Relaxed point defects in Be2TePo (P3m1)

Each is one defect in a periodic cell, named by the atoms that it adds and removes. Nearby atoms may have rearranged, and its site needn't be the most stable one. Unless it was free, the lattice is the bulk crystal's, which may come from another functional.

One interstitial H atom (Be24HPo12Te12, charge +1), loosely relaxed in HSE06:
49
Lattice="8.0883 0 -6.6805 -4.0441 7.0047 -6.6805 4.0441 7.0047 6.6805" pbc="T T T"
Po 5.931 8.101 -7.669
Po 4.058 4.728 -7.632
Po 1.967 8.179 -7.616
H 6.991 9.749 -7.482
Be 8.06 2.329 -6.712
Be -1.966 5.868 -6.697
Be 2.007 5.851 -6.707
Be 3.945 9.372 -6.698
Be 6.123 5.724 -6.638
Te 4.045 2.37 -4.268
Te 8.081 2.368 -4.276
Te -2.001 5.861 -4.275
Te 2.032 5.865 -4.269
Te 0.002 9.373 -4.272
Te 4.043 9.371 -4.27
Te 8.087 9.378 -4.255
Te 6.068 12.879 -4.266
Te 6.082 5.857 -4.237
Be -2.024 8.204 -3.567
Be 6.063 1.202 -3.482
Be 0.02 4.691 -3.489
Be 4.048 4.696 -3.473
Be 8.113 4.696 -3.473
Be 2.024 8.199 -3.502
Be 6.061 8.204 -3.481
Be 4.051 11.707 -3.485
Be 8.099 11.728 -3.501
Po 2.011 8.18 -0.958
Po -0.002 11.779 -0.956
Po 1.995 1.189 -0.947
Po 0.024 4.656 -0.945
Po 4.034 4.694 -0.933
Po 8.083 4.685 -0.934
Po 6.04 8.199 -0.939
Po 10.083 8.204 -0.941
Po 4.048 11.681 -0.943
Be 4.001 2.36 -0.037
Be 2.012 5.847 -0.027
Be 6.054 5.856 -0.036
Be 10.07 5.875 -0.018
Be 0.097 9.366 0.029
Be 4.02 9.356 -0.029
Be 8.067 9.36 -0.024
Te 2.028 5.872 2.409
Te 6.078 5.871 2.404
Te 4.047 9.367 2.407
Be 4.056 4.709 3.158
Be 2.036 8.202 3.196
Be 6.072 8.203 3.187

One interstitial H atom (Be24HPo12Te12, atomic moments summing to 0.6 μB), relaxed in HSE06:
49
Lattice="8.0883 0 -6.6805 -4.0441 7.0047 -6.6805 4.0441 7.0047 6.6805" pbc="T T T"
Po 5.991 8.093 -7.68
Po 4.03 4.674 -7.633
Po 1.987 8.176 -7.645
Be 4.012 9.321 -6.752
Be 2.008 5.844 -6.731
Be 6.062 5.786 -6.724
Be -1.984 5.867 -6.744
Be 7.882 9.449 -6.649
H 6.661 10.212 -6.375
Te 8.109 2.349 -4.297
Te 4.068 2.351 -4.295
Te -1.99 5.842 -4.304
Te 6.093 5.848 -4.287
Te 2.045 5.863 -4.286
Te 4.074 9.345 -4.302
Te 0.018 9.36 -4.304
Te 6.106 12.846 -4.305
Te 8.139 9.334 -4.227
Be 6.091 1.173 -3.509
Be 0.033 4.683 -3.504
Be 4.069 4.688 -3.501
Be 8.123 4.684 -3.505
Be -2.001 8.179 -3.539
Be 2.042 8.201 -3.488
Be 6.096 8.185 -3.49
Be 4.085 11.681 -3.517
Be 8.123 11.68 -3.497
Po 2.017 1.194 -0.969
Po 0.004 4.664 -0.96
Po 4.031 4.7 -0.959
Po 8.104 4.665 -0.964
Po 6.027 8.171 -0.951
Po 4.05 11.674 -0.966
Po 0.038 11.776 -1.014
Po 1.925 8.239 -0.941
Po 10.088 8.192 -0.943
Be -0.016 2.332 -0.056
Be 4.024 2.361 -0.065
Be 6.073 5.833 -0.07
Be 1.999 5.885 -0.069
Be 10.118 5.855 -0.07
Be 3.991 9.338 -0.056
Be 8.051 9.34 -0.056
Te 2.049 5.859 2.376
Te 6.11 5.853 2.372
Te 4.068 9.353 2.389
Be 4.08 4.697 3.125
Be 2.069 8.177 3.203
Be 6.096 8.19 3.166

One interstitial H atom (Be24HPo12Te12, charge -1), relaxed in HSE06:
49
Lattice="8.0883 0 -6.6805 -4.0441 7.0047 -6.6805 4.0441 7.0047 6.6805" pbc="T T T"
Be 3.98 5.606 -9.855
Be 2.811 7.642 -9.859
H 3.927 6.935 -9.296
Po 1.989 8.143 -7.556
Po 6.06 8.168 -7.62
Po 4.01 4.657 -7.549
Be 8.056 2.292 -6.724
Be 6.02 5.833 -6.68
Be 4.02 9.3 -6.686
Be 2.002 5.824 -6.64
Be 8.064 9.28 -6.637
Te 5.936 12.771 -4.363
Te 8.188 2.338 -4.288
Te 4.024 2.356 -4.265
Te -1.962 5.923 -4.285
Te 0.09 9.389 -4.28
Te 1.99 5.846 -4.22
Te 6.046 5.809 -4.247
Te 4.071 9.312 -4.246
Te 8.095 9.318 -4.244
Be 4.003 4.635 -3.512
Be -0.019 4.66 -3.456
Be 8.08 4.657 -3.477
Be 6.133 8.148 -3.493
Be -1.894 8.245 -3.51
Be 2.056 8.171 -3.462
Be 3.989 11.642 -3.452
Po 2.004 1.164 -0.964
Po -0.049 4.646 -0.912
Po 8.054 4.635 -0.935
Po 4.006 4.662 -0.948
Po 6.033 8.149 -0.936
Po 2.003 8.153 -0.921
Po 10.061 8.163 -0.942
Po -0.018 11.635 -0.92
Po 4.022 11.669 -0.915
Be 10.08 5.821 -0.091
Be 4.005 2.341 -0.048
Be 1.985 5.809 -0.023
Be 6.027 5.818 -0.029
Be 4.014 9.321 -0.021
Be 8.022 9.313 0.015
Be 1.986 12.842 -0.041
Te 2.025 5.811 2.421
Te 6.051 5.864 2.417
Te 4 9.337 2.418
Be 4.062 4.693 3.215
Be 1.971 8.154 3.18
Be 6.078 8.24 3.154
